Relaxed structures from a DFT study of interstitial H in amorphous Ga-Zn oxide (Ga:Zn = 1:5)

They can include metastable forms and reference structures, such as a clean host or a free molecule. Learned potentials proposed many of the starting structures, and made any amorphous part.

A periodic cell (Ga12HO78Zn60, charge -1), relaxed in HSE06:
151
Lattice="12.4306 0 0 0 12.4306 0 0 0 12.4306" pbc="T T T"
O 6.328 6.295 0.094
O 4.739 3.133 0.217
Zn 4.98 5.058 0.715
Zn 5.844 1.629 0.782
O 9.143 6.501 0.84
Ga 7.587 7.45 0.754
Zn 0.367 1.538 0.887
Zn 3.146 2.317 0.92
O 5.503 10.389 0.976
Ga 3.908 11.268 1.042
Zn 10.062 2.963 1.072
Zn 0.491 7.174 1.085
O 0.841 9.092 1.157
Zn 10.183 12.021 1.212
O 4.208 0.656 1.428
O 10.067 10.017 1.365
O 11.989 0.044 1.787
O 1.615 2.695 1.988
O 3.824 7.895 1.987
O 11.217 4.211 2.215
O 8.472 12.079 2.183
Zn 10.325 6.028 2.269
O 7.233 8.395 2.266
Zn 11.646 9.428 2.257
Zn 0.734 4.367 2.402
Zn 5.348 9.054 2.42
O 4.622 4.968 2.547
O 1.684 6.034 2.484
Zn 2.301 9.075 2.484
Zn 8.455 10.148 2.517
O 11.627 7.406 2.603
O 3.12 10.825 2.628
O 8.986 2.647 2.708
O 6.26 1.879 2.757
Ga 3.518 6.396 2.943
Ga 7.968 1.139 3.041
Zn 4.798 0.646 3.223
Zn 5.55 3.585 3.501
Ga 12.333 12.355 3.573
O 9.09 5.998 3.799
Zn 2.047 2.347 3.917
Zn 11.188 3.039 3.914
Zn 8.588 4.128 3.895
Zn 8.013 7.619 3.91
Zn 0.484 6.95 3.951
O 12.006 10.544 3.957
O 9.019 9.243 4.094
O 1.513 0.547 4.208
O 11.078 1.123 4.244
O 1.761 8.327 4.316
O 5.276 9.608 4.259
O 0.646 3.667 4.376
O 3.87 3.005 4.504
Zn 3.806 10.775 4.507
O 4.022 6.539 4.738
O 7.953 0.568 4.856
O 6.905 4.005 4.862
O 4.948 0.099 4.988
Zn 10.469 9.772 5.012
O 10.102 3.903 5.352
Zn 10.192 5.875 5.406
Zn 5.258 8.149 5.415
Zn 0.896 9.703 5.394
Zn 9.756 0.982 5.495
Zn 3.931 4.718 5.483
O 12.174 6.173 5.621
O 7.016 7.303 5.603
O 2.474 10.769 5.901
Ga 6.556 0.136 5.979
Zn 4.44 1.86 5.95
Ga 0.673 4.553 5.964
Zn 2.631 7.267 6.003
Zn 1.679 0.113 6.099
Zn 6.63 5.518 6.11
O 2.298 5.236 6.421
Zn 7.716 3.045 6.489
O 11.635 9.498 6.478
H 8.858 9.803 6.49
O 6.198 1.825 6.843
Zn 8.328 8.228 6.758
O 2.854 1.485 6.904
O 12.382 0.053 6.967
O 9.266 1.924 7.046
O 9.816 6.977 6.956
Zn 11.768 7.652 7.118
O 4.341 8.227 7.128
Zn 10.527 3.405 7.249
O 4.96 4.817 7.217
O 1.536 8.319 7.209
O 0.126 3.494 7.381
Zn 3.04 9.695 7.412
O 6.579 11.466 7.389
O 7.861 4.755 7.513
Zn 11.34 11.044 7.59
Zn 8.159 10.522 7.979
Zn 0.083 1.523 8.143
Zn 3.249 4.903 8.18
Zn 9.389 5.725 8.406
O 7.438 8.762 8.485
O 9.757 11.403 8.49
Ga 3.256 1.461 8.646
Zn 5.539 8.195 8.592
Zn 9.514 0.855 8.651
Zn 6.33 4.944 8.717
Zn 6.317 1.819 8.826
Zn 0.078 4.933 8.915
O 12.009 6.932 8.932
O 10.558 4.312 8.964
Zn 1.479 7.686 9.02
O 3.652 10.621 8.96
Zn 5.407 11.472 8.995
O 1.977 5.814 9.218
O 4.763 0.847 9.352
O 1.601 1.092 9.409
O 11.133 1.513 9.52
O 3.159 3.215 9.478
O 6.22 6.622 9.598
O 7.978 1.287 9.713
O 6.239 3.484 9.971
Zn 7.839 7.77 10.076
O 9.47 6.644 10.218
O 6.713 11.197 10.45
Ga 1.628 2.643 10.481
Ga 3.337 9.736 10.544
Zn 10.929 3.144 10.644
O 0.437 3.943 10.645
Ga 11.278 7.248 10.591
O 4.884 8.735 10.647
O 1.807 8.773 10.554
Zn 4.511 3.733 10.81
Zn 11.142 0.234 11.026
Zn 7.732 2.817 11.049
Ga 7.853 0.011 11.108
Zn 1.765 5.671 11.146
Zn 5.009 6.861 11.15
O 11.114 8.943 11.102
Zn 1.826 12.291 11.08
O 0.16 11.493 11.214
O 3.685 5.461 11.572
Zn 9.103 5.505 11.705
Zn 0.418 9.673 11.712
Zn 6.195 9.855 11.715
O 9.479 11.767 11.668
O 9.28 3.68 11.756
O 0.082 6.449 11.794
O 7.852 8.718 11.804
O 3.161 11.094 11.804
Zn 9.608 9.75 11.918
O 1.927 1.641 11.978
O 7.395 1.338 12.293
O 11.184 1.903 12.315

A periodic cell (Ga12HO78Zn60, charge -1), relaxed in r2SCAN:
151
Lattice="12.4306 0 0 0 12.4306 0 0 0 12.4306" pbc="T T T"
O 11.308 1.962 0.061
O 4.814 3.201 0.138
Zn 5.199 5.142 0.529
Ga 7.779 7.591 0.491
O 9.337 6.629 0.594
Zn 5.802 1.633 0.75
Zn 3.2 2.552 0.931
Zn 0.467 7.374 0.969
O 5.619 10.546 0.967
Zn 0.492 1.654 1.06
Zn 10.023 2.936 1.073
O 0.757 9.289 1.109
Ga 3.972 11.34 1.077
O 4.128 0.751 1.413
Zn 9.545 11.148 1.406
Zn 11.846 10.579 1.832
O 3.716 8.007 1.886
O 0.306 12.37 1.874
Zn 10.249 5.825 2.041
O 1.732 2.842 2.09
O 7.177 8.245 2.093
Zn 5.316 9.013 2.136
O 11.203 4.155 2.24
O 4.579 5.041 2.308
Zn 0.697 4.446 2.426
O 1.565 6.172 2.374
H 11.017 8.188 2.416
O 11.498 7.348 2.481
Zn 2.212 9.229 2.484
O 8.085 11.785 2.542
O 8.925 2.545 2.594
O 6.189 1.936 2.695
Ga 3.434 6.435 2.739
O 3.257 10.841 2.69
Ga 7.857 1.121 3.044
Zn 4.664 0.807 3.237
Zn 5.492 3.693 3.366
Zn 7.465 10.249 3.542
O 9.109 5.876 3.636
Ga 0.084 0.053 3.702
Zn 7.958 7.396 3.654
Zn 8.519 4.012 3.771
Zn 0.425 7.113 3.903
Zn 2.065 2.469 4.032
Zn 11.149 3.011 3.998
O 5.621 9.743 4.031
O 12.07 10.68 3.996
O 11.089 1.112 4.215
O 1.727 8.429 4.258
O 0.591 3.753 4.359
O 1.583 0.712 4.515
O 3.895 3.12 4.508
O 3.998 6.62 4.515
O 8.739 9.061 4.502
Zn 3.983 10.852 4.529
O 6.849 3.982 4.712
Zn 10.397 10.041 4.809
O 7.929 0.951 4.902
O 4.984 0.185 4.961
Zn 5.284 8.106 5.003
Zn 10.134 5.698 5.328
O 9.895 3.758 5.359
Zn 3.971 4.87 5.417
O 6.93 7.14 5.383
Zn 9.826 0.574 5.535
O 12.071 6.247 5.455
Zn 0.88 9.744 5.502
O 2.589 10.777 5.845
Ga 0.682 4.739 5.891
Zn 2.662 7.413 5.879
Ga 6.574 0.304 5.973
Zn 4.497 2.039 5.999
Zn 6.682 5.373 6.03
O 9.55 11.221 6.189
Zn 1.727 0.08 6.347
Zn 8.069 2.915 6.349
O 2.323 5.426 6.313
Zn 8.419 8.14 6.293
O 11.53 9.257 6.281
O 4.426 8.375 6.737
O 6.279 1.965 6.851
O 9.711 6.805 6.861
O 2.997 1.438 6.974
O 9.522 1.704 7.132
Zn 11.578 7.539 7.055
O 4.918 4.857 7.184
O 1.639 8.441 7.17
O 0.154 3.782 7.316
O 6.59 11.499 7.282
Zn 10.804 3.089 7.358
O 7.847 4.613 7.442
Zn 3.12 9.76 7.408
Zn 11.088 10.787 7.425
O 0.208 11.911 7.404
Zn 8.278 10.682 7.678
Zn 5.826 8.105 7.902
O 7.679 8.807 8.004
Zn 3.199 4.954 8.115
Zn 9.374 5.526 8.336
Zn 6.333 4.964 8.627
Ga 3.355 1.443 8.72
Zn 9.619 0.657 8.761
Zn 6.414 1.909 8.788
Zn 0.059 4.96 8.896
O 11.956 6.939 8.881
Zn 1.408 7.755 8.932
O 9.75 11.047 8.949
Zn 5.483 11.495 8.937
O 10.546 4.169 9.005
O 3.832 10.499 8.996
Zn 0.083 0.037 9.184
O 1.98 5.895 9.176
O 6.252 6.806 9.275
O 4.906 0.879 9.4
O 3.153 3.236 9.438
O 1.785 0.969 9.59
O 8.033 1.278 9.715
Zn 7.918 7.873 9.746
O 11.122 1.274 9.817
O 6.308 3.57 9.958
O 9.394 6.588 10.095
Ga 1.612 2.645 10.437
O 6.764 11.167 10.374
O 1.776 8.851 10.474
O 0.445 3.97 10.62
Ga 11.178 7.197 10.564
Ga 3.375 9.711 10.607
Zn 10.964 3.106 10.661
Zn 4.524 3.753 10.727
Zn 9.606 10.09 10.724
Zn 5.122 6.88 10.902
Zn 7.774 2.818 11.043
O 11.074 8.94 11.031
Ga 7.772 0.036 11.11
Zn 1.818 5.746 11.093
O 4.824 8.726 11.078
O 0.132 11.591 11.057
O 3.799 5.534 11.45
Zn 1.869 12.383 11.416
O 7.934 8.81 11.499
Zn 11.02 0.273 11.589
Zn 8.717 5.482 11.582
Zn 0.379 9.703 11.553
O 0.114 6.531 11.732
Zn 6.246 9.888 11.703
O 9.3 3.701 11.774
O 9.321 11.691 11.848
O 3.134 11.071 11.893
O 1.944 1.801 12.048
O 6.687 6.186 12.183
O 7.396 1.348 12.322

A periodic cell (Ga12HO78Zn60, charge -1), relaxed in HSE06:
151
Lattice="12.4306 0 0 0 12.4306 0 0 0 12.4306" pbc="T T T"
O 11.307 1.966 0.064
O 4.804 3.2 0.145
Zn 5.183 5.141 0.534
Ga 7.773 7.584 0.491
O 9.327 6.627 0.601
Zn 5.81 1.651 0.753
Zn 3.197 2.513 0.93
Zn 0.47 7.376 0.96
O 5.618 10.538 0.964
Zn 0.488 1.652 1.063
Zn 10.019 2.943 1.068
O 0.766 9.286 1.103
Ga 3.981 11.334 1.068
O 4.146 0.738 1.409
Zn 9.528 11.137 1.413
Zn 11.861 10.576 1.843
O 3.72 8.001 1.894
O 0.296 12.378 1.886
Zn 10.25 5.836 2.047
O 1.732 2.841 2.087
O 7.169 8.227 2.09
Zn 5.318 9.013 2.139
O 11.199 4.159 2.235
O 4.589 5.052 2.319
Zn 0.696 4.44 2.424
O 1.568 6.167 2.373
H 11.021 8.192 2.397
O 11.5 7.357 2.469
Zn 2.224 9.226 2.48
O 8.921 2.545 2.591
O 8.074 11.787 2.559
O 6.197 1.935 2.696
Ga 3.434 6.434 2.744
O 3.272 10.84 2.683
Ga 7.864 1.123 3.053
Zn 4.699 0.785 3.225
Zn 5.488 3.688 3.373
O 9.108 5.879 3.633
Zn 7.461 10.247 3.562
Ga 0.074 0.055 3.708
Zn 7.957 7.398 3.654
Zn 8.524 4.014 3.773
Zn 0.428 7.118 3.888
Zn 2.057 2.471 4.03
Zn 11.15 3.01 3.998
O 5.617 9.731 4.037
O 12.072 10.685 4.004
O 11.084 1.113 4.22
O 1.727 8.429 4.257
O 0.59 3.76 4.357
O 1.564 0.722 4.521
O 3.892 3.121 4.512
O 3.991 6.615 4.516
O 8.738 9.058 4.506
Zn 3.98 10.848 4.53
O 6.854 3.984 4.708
Zn 10.399 10.037 4.816
O 7.924 0.95 4.906
O 4.996 0.181 4.959
Zn 5.285 8.091 5.011
Zn 10.141 5.7 5.316
O 9.899 3.763 5.355
Zn 3.956 4.87 5.423
O 12.076 6.249 5.441
O 6.931 7.131 5.383
Zn 9.82 0.58 5.543
Zn 0.884 9.742 5.502
Ga 0.679 4.745 5.884
Zn 2.662 7.416 5.881
O 2.59 10.785 5.851
Ga 6.576 0.312 5.982
Zn 4.489 2.017 5.986
Zn 6.684 5.364 6.03
O 9.553 11.222 6.188
Zn 1.719 0.087 6.348
O 2.314 5.428 6.312
Zn 8.415 8.122 6.294
O 11.533 9.258 6.287
Zn 8.066 2.921 6.357
O 4.431 8.374 6.738
O 6.272 1.966 6.851
O 9.717 6.797 6.852
O 2.994 1.444 6.979
Zn 11.576 7.535 7.043
O 9.521 1.713 7.134
O 4.913 4.872 7.183
O 1.645 8.444 7.173
O 0.155 3.793 7.307
O 6.599 11.513 7.288
Zn 10.806 3.095 7.36
O 7.846 4.619 7.449
Zn 3.126 9.759 7.403
Zn 11.09 10.792 7.418
O 0.199 11.925 7.413
Zn 8.28 10.678 7.675
Zn 5.826 8.112 7.911
O 7.682 8.804 8.002
Zn 3.184 4.947 8.108
Zn 9.381 5.53 8.336
Zn 6.327 4.964 8.623
Ga 3.348 1.453 8.719
Zn 9.616 0.668 8.766
Zn 6.406 1.907 8.79
Zn 0.061 4.958 8.896
O 11.953 6.941 8.874
Zn 1.402 7.754 8.93
O 9.751 11.056 8.943
Zn 5.484 11.501 8.943
O 10.555 4.174 9.001
O 3.852 10.474 8.997
Zn 0.083 0.052 9.192
O 1.979 5.899 9.174
O 6.246 6.805 9.275
O 4.894 0.882 9.388
O 3.15 3.234 9.448
O 1.788 0.975 9.593
O 8.024 1.271 9.713
O 11.118 1.281 9.819
Zn 7.912 7.863 9.751
O 6.304 3.571 9.954
O 9.401 6.589 10.095
Ga 1.615 2.642 10.445
O 6.753 11.175 10.388
O 1.78 8.861 10.462
O 0.456 3.967 10.62
Ga 11.182 7.202 10.554
Ga 3.379 9.708 10.607
Zn 10.967 3.111 10.662
Zn 4.528 3.748 10.734
Zn 9.624 10.107 10.721
Zn 5.133 6.879 10.913
Zn 7.774 2.808 11.035
O 11.076 8.94 11.019
Ga 7.772 0.035 11.11
Zn 1.819 5.739 11.083
O 4.815 8.719 11.091
O 0.132 11.595 11.059
O 3.804 5.529 11.448
Zn 1.871 12.376 11.409
O 7.927 8.799 11.5
Zn 0.382 9.703 11.543
Zn 11.021 0.282 11.589
Zn 8.725 5.488 11.589
O 0.113 6.537 11.722
Zn 6.243 9.88 11.698
O 9.291 3.703 11.765
O 9.32 11.698 11.844
O 3.14 11.07 11.889
O 1.938 1.791 12.047
O 6.685 6.181 12.189
O 7.389 1.346 12.31

A periodic cell (Ga12O78Zn60), relaxed in r2SCAN:
150
Lattice="12.4306 0 0 0 12.4306 0 0 0 12.4306" pbc="T T T"
O 11.283 1.936 0.159
O 4.81 3.187 0.159
Ga 7.872 7.529 0.498
Zn 5.291 5.106 0.579
O 9.414 6.558 0.592
Zn 5.83 1.714 0.794
O 5.923 10.697 0.923
Zn 3.204 2.557 1
Zn 0.31 7.371 1.037
O 1 9.245 1.031
Ga 4.147 11.373 1.041
Zn 7.738 11.662 0.969
Zn 0.486 1.651 1.12
Zn 10.082 3.023 1.17
O 4.175 0.755 1.467
O 3.971 7.921 1.945
O 0.138 12.358 1.932
Zn 10.414 6.028 2.147
O 7.294 8.264 2.063
Zn 0.105 10.438 2.142
O 1.722 2.814 2.152
Zn 5.494 9.052 2.161
O 11.241 4.208 2.303
O 4.679 4.96 2.343
O 1.707 6.14 2.41
Zn 0.742 4.487 2.49
O 11.586 7.49 2.536
Zn 2.461 9.038 2.463
O 3.432 10.732 2.601
O 6.226 1.978 2.728
O 8.926 2.647 2.669
Ga 3.541 6.35 2.766
O 8 11.888 2.814
Ga 7.889 1.266 3.235
Zn 4.682 0.886 3.292
Zn 5.561 3.707 3.478
O 9.182 5.95 3.682
Zn 8.035 7.465 3.66
Ga 12.373 0.126 3.768
Zn 8.569 4.136 3.847
Zn 0.432 7.174 3.882
Zn 7.489 10.36 3.888
O 12.016 10.703 4.011
Zn 2.038 2.451 4.097
Zn 11.157 3.105 4.057
O 5.654 9.741 4.076
O 10.998 1.196 4.288
O 1.809 8.457 4.266
O 0.615 3.773 4.426
O 1.493 0.691 4.548
O 3.901 3.07 4.53
O 4.06 6.542 4.547
Zn 3.993 10.84 4.529
O 8.728 9.086 4.637
O 6.914 3.965 4.821
Zn 10.415 9.979 4.903
O 4.97 0.184 4.986
Zn 5.334 8.052 5.016
O 7.928 1.071 5.063
O 6.976 7.092 5.347
Zn 10.203 5.794 5.36
O 9.944 3.847 5.452
Zn 3.977 4.819 5.474
O 12.134 6.314 5.516
Zn 0.935 9.685 5.572
Zn 9.82 0.606 5.654
Ga 0.699 4.783 5.946
Zn 2.712 7.378 5.875
O 2.613 10.801 5.89
Ga 6.534 0.346 6.027
Zn 4.422 2.019 6.063
Zn 6.661 5.39 6.114
O 9.565 11.237 6.246
Zn 1.651 0.067 6.386
Zn 8.024 2.945 6.41
O 2.356 5.422 6.371
Zn 8.338 8.069 6.395
O 11.584 9.296 6.354
O 4.434 8.315 6.694
O 6.192 1.975 6.912
O 9.73 6.831 6.938
O 2.902 1.443 7.009
Zn 11.608 7.555 7.107
O 9.518 1.773 7.2
O 1.662 8.414 7.18
O 6.595 11.451 7.226
Zn 10.795 3.185 7.345
O 4.92 4.808 7.252
O 0.162 3.829 7.372
Zn 3.165 9.698 7.377
O 7.819 4.634 7.543
Zn 11.082 10.804 7.503
O 0.184 11.938 7.525
Zn 8.28 10.651 7.709
Zn 5.639 8.355 8.138
O 7.609 8.816 8.059
Zn 3.204 4.972 8.167
Zn 9.398 5.505 8.373
Zn 6.305 5.017 8.716
Zn 9.638 0.699 8.77
Ga 3.276 1.44 8.751
Zn 6.276 1.955 8.828
Zn 5.473 11.448 8.837
O 11.975 6.941 8.931
Zn 1.43 7.727 8.948
Zn 0.066 4.946 8.985
O 4.248 9.94 8.976
O 9.703 11.071 9.025
O 10.552 4.148 9.087
Zn 0.031 0.024 9.324
O 4.83 0.762 9.342
O 1.998 5.885 9.261
O 6.152 6.865 9.348
O 3.126 3.199 9.508
O 1.755 0.93 9.679
O 7.967 1.314 9.674
Zn 7.912 7.801 9.728
O 11.035 1.197 9.979
O 6.268 3.552 10.025
O 9.402 6.565 10.13
O 6.766 11.043 10.245
O 1.811 8.976 10.381
Ga 1.601 2.613 10.54
Ga 11.18 7.192 10.605
Zn 10.95 3.055 10.728
O 0.429 3.935 10.707
Ga 3.468 9.63 10.672
Zn 4.477 3.792 10.772
Zn 9.573 10.025 10.775
Ga 7.778 12.378 10.866
Zn 5.139 6.855 11.023
Zn 7.738 2.741 11.08
O 11.083 8.938 11.09
Zn 1.834 5.75 11.183
O 0.11 11.59 11.214
O 3.797 5.521 11.543
O 4.766 8.652 11.48
O 7.978 8.758 11.492
Zn 0.406 9.673 11.532
Zn 1.887 12.328 11.498
Zn 8.781 5.408 11.609
Zn 6.29 9.779 11.597
O 0.153 6.581 11.745
Zn 10.939 0.217 11.768
O 9.231 3.594 11.84
O 3.326 11.125 11.831
O 9.167 11.607 11.922
O 1.955 1.75 12.135
O 6.746 6.137 12.207
O 7.302 1.011 12.338
